Relaxed crystal structures

MgRhIn4 (I4/mcm), relaxed in r2SCAN:
{"group": "I4/mcm", "cell": {"a": 6.907, "c": 10.89}, "sites": [["Mg", "4c", 0, 0, 0], ["Rh", "4a", 0, 0, 0.25], ["In", "16l", 0.1579, 0.6579, 0.1423]]}

YMgRhIn3 (Pmma), relaxed in r2SCAN:
{"group": "Pmma", "cell": {"a": 8.371, "b": 4.255, "c": 7.295}, "sites": [["Y", "2e", 0.25, 0, 0.3987], ["Mg", "2a", 0, 0, 0], ["Rh", "2e", 0.25, 0, 0.7931], ["In", "2f", 0.25, 0.5, 0.0588], ["In", "4j", 0.056, 0.5, 0.6909]]}

Sr2PdIn3 (Cm), relaxed in r2SCAN:
{"group": "Cm", "cell": {"a": 11.373, "b": 4.837, "c": 7.915, "beta": 130.29}, "sites": [["Sr", "2a", 0, 0, 0], ["Sr", "2a", 0.1145, 0, 0.6081], ["Pd", "2a", 0.396, 0, 0.5864], ["In", "2a", 0.3869, 0, 0.2189], ["In", "2a", 0.6964, 0, 0.9913], ["In", "2a", 0.7393, 0, 0.4156]]}

MgIrIn4 (I4/mcm), relaxed in r2SCAN:
{"group": "I4/mcm", "cell": {"a": 6.954, "c": 10.753}, "sites": [["Mg", "4c", 0, 0, 0], ["Ir", "4a", 0, 0, 0.25], ["In", "16l", 0.1564, 0.6564, 0.1432]]}
